Relaxed surfaces of Sn4As3Se (I4/mmm)

Miller indices refer to the conventional cell with roughly a = 5.8 Å, c = 11.6 Å. A slab's termination, or an adsorbate's site, needn't be the most stable one. Unless it was free, the lattice is the bulk crystal's, which may come from another functional.

A (001) slab (9 As, 3 Se and 12 Sn atoms), relaxed in r2SCAN with the first 8 atoms held:
24
Lattice="5.7833 0 0 0 5.7833 0 0 0 29.0461" pbc="T T F"
Se 0 0 13.003
Sn 2.892 0 13.003
Sn 0 2.892 13.003
As 2.892 2.892 13.003
Sn 2.892 2.892 15.828
As 2.892 0 15.935
As 0 2.892 15.935
Sn 0 0 16.043
As 0 0 6.888
Se 2.892 2.892 6.985
Sn 2.892 0 7.224
Sn 0 2.892 7.224
Sn 0 0 9.682
As 2.892 0 9.982
As 0 2.892 9.982
Sn 2.892 2.892 10.119
As 0 0 18.901
Se 2.892 2.892 18.993
Sn 2.892 0 19.067
Sn 0 2.892 19.067
Sn 0 0 21.658
Sn 2.892 2.892 21.772
As 2.892 0 21.915
As 0 2.892 21.915

A (101) slab (18 As, 6 Se and 24 Sn atoms), relaxed in r2SCAN:
48
Lattice="5.7833 0 0 0 13.0753 0 0 0 29.8405" pbc="T T F"
Se 0 5.327 7.164
Sn 2.892 5.36 7.266
As 0 1.279 8.375
As 2.892 7.873 8.473
Sn 0 7.761 8.571
Sn 2.892 1.428 8.655
Sn 0 3.801 9.445
As 2.892 3.993 9.72
As 0 10.51 9.718
Sn 2.892 10.513 9.71
Sn 0 13.049 10.782
Sn 2.892 6.572 10.935
As 2.892 0.177 11.079
As 0 6.68 11.087
Sn 0 9.272 12.179
Se 2.892 9.353 12.217
Se 0 2.749 12.393
Sn 2.892 2.699 12.419
As 0 11.873 13.648
As 2.892 5.33 13.677
Sn 0 5.396 13.682
Sn 2.892 11.956 13.739
Sn 0 1.434 14.841
As 0 7.961 14.885
As 2.892 1.42 14.955
Sn 2.892 7.947 14.999
Sn 0 10.5 16.102
Sn 2.892 3.985 16.158
As 0 4.051 16.164
As 2.892 10.584 16.192
Se 2.892 6.632 17.448
Sn 0 6.682 17.421
Se 0 0.029 17.624
Sn 2.892 0.109 17.662
As 2.892 2.701 18.753
As 0 9.204 18.762
Sn 0 2.809 18.905
Sn 2.892 9.407 19.059
As 0 5.388 20.12
Sn 0 11.943 20.131
As 2.892 11.947 20.122
Sn 2.892 5.58 20.396
Sn 0 7.954 21.185
Sn 2.892 1.62 21.269
As 0 1.508 21.368
As 2.892 8.103 21.465
Sn 0 4.021 22.574
Se 2.892 4.054 22.676

A (105) slab (15 As, 5 Se and 20 Sn atoms), relaxed in r2SCAN with the first 16 atoms held:
40
Lattice="5.7833 0 0 -2.8916 15.6019 0 0 0 25.6905" pbc="T T F"
As 2.892 14.024 10.944
Sn 0 14.064 11.043
Sn 0 4.883 11.487
As 2.892 4.883 11.487
Sn 2.892 11.304 11.931
As 0 11.344 12.03
Se 0 2.204 12.574
Sn 2.892 2.204 12.574
As 2.892 8.665 13.117
Sn 0 8.705 13.217
As 0 15.126 13.66
Sn 2.892 15.126 13.66
Sn 2.892 5.945 14.104
As 0 5.985 14.204
Sn 0 12.446 14.747
Se 2.892 12.446 14.747
As 2.892 15.426 6.983
Sn 0 15.545 7.252
Se 0 12.964 8.149
Sn 2.892 13.059 8.404
As 0 3.732 8.918
Sn 2.892 3.692 8.98
As 2.892 10.256 9.258
Sn 0 1.034 9.412
Sn 0 10.279 9.508
As 2.892 1.047 9.784
Se 0 7.574 10.303
Sn 2.892 7.685 10.58
Sn 0 3.127 15.162
As 2.892 3.288 15.252
As 0 9.697 15.885
Sn 2.892 0.59 16.17
Sn 2.892 9.608 16.199
As 0 0.608 16.289
Sn 0 7.029 16.805
Se 2.892 6.953 16.784
Sn 2.892 13.353 17.358
As 0 13.571 17.403
Sn 0 11.006 18.33
As 2.892 10.894 18.625
